Tetragonal LaMgBi2 from first principles

This crystal was derived from BaMgBi2 (I4/mmm; itself a constructed crystal) by replacing Ba by La.

PBEsol: plane-wave DFT (our DFT code), gave the structure
HSE06: hybrid DFT (our DFT code), relaxed for itself
SevenNet-0: machine-learned potential, relaxed for itself

Computing times, on virtual CPUs of a shared AMD EPYC server
Method | k-points | One run
PBEsol (our DFT code) | 8×8×8 | 44 s on 1 CPU
r2SCAN (VASP) | 8×8×8 | not given
v2-sregTM (VASP) | 8×8×8 | not given
HSE06 (our DFT code) | 8×8×8 | 40 s on 16 CPUs
HISS (our DFT code) | 8×8×8 | 46 s on 16 CPUs
SevenNet-0 | n/a | under 1 s on 1 CPU
One run is the wall time to compute the 8-atom cell from scratch, at fixed geometry with those k-points, plus any analysis of its bands, orbitals and charges, which differs between methods.

HSE06 tends to make a metal's bands too wide and its moments too large, so a GGA is often nearer to measurement. The density of states is a broadened average over interpolated bands, and can be 20% or more from the value at the Fermi level itself.

The crystal is tetragonal (I4/mmm). Its primitive cell in extended XYZ format, in Å:
8
Lattice="0 -4.6099 0 -4.6099 0 0 2.3049 -2.3049 -10.9506" pbc="T T T"
Mg -2.305 -4.61 -5.475
Mg 0 -2.305 -5.475
La -2.305 -2.305 -8.57
La 0 -4.61 -2.38
Bi 0 -2.305 0
Bi -2.305 0 0
Bi -2.305 -2.305 -3.503
Bi 0 -4.61 -7.448

Formation energy (eV/atom): PBEsol gives −0.646, HSE06 gives −0.742, SevenNet-0 gives −0.658
Volume per atom (Å³): PBEsol gives 29.09, HSE06 gives 30.15, SevenNet-0 gives 30.00
Bulk modulus (GPa): PBEsol gives 47, SevenNet-0 gives 40
Density of states at E_F (states/eV per atom): PBEsol gives 0.53, HSE06 gives 0.38
Shear modulus (GPa): PBEsol gives 25, SevenNet-0 gives 16
Debye temperature from elasticity (K): PBEsol gives 186, SevenNet-0 gives 153

It has no band gap in PBEsol. It has none in HSE06 or HISS either. With 10×10×10 k-points in place of 8×8×8, PBEsol gives a density of states at E_F of 0.58 states/eV per atom.

At 0 K, PBEsol finds no imaginary vibration at the zone centre, though SevenNet-0 finds a vibration that is very soft or unstable.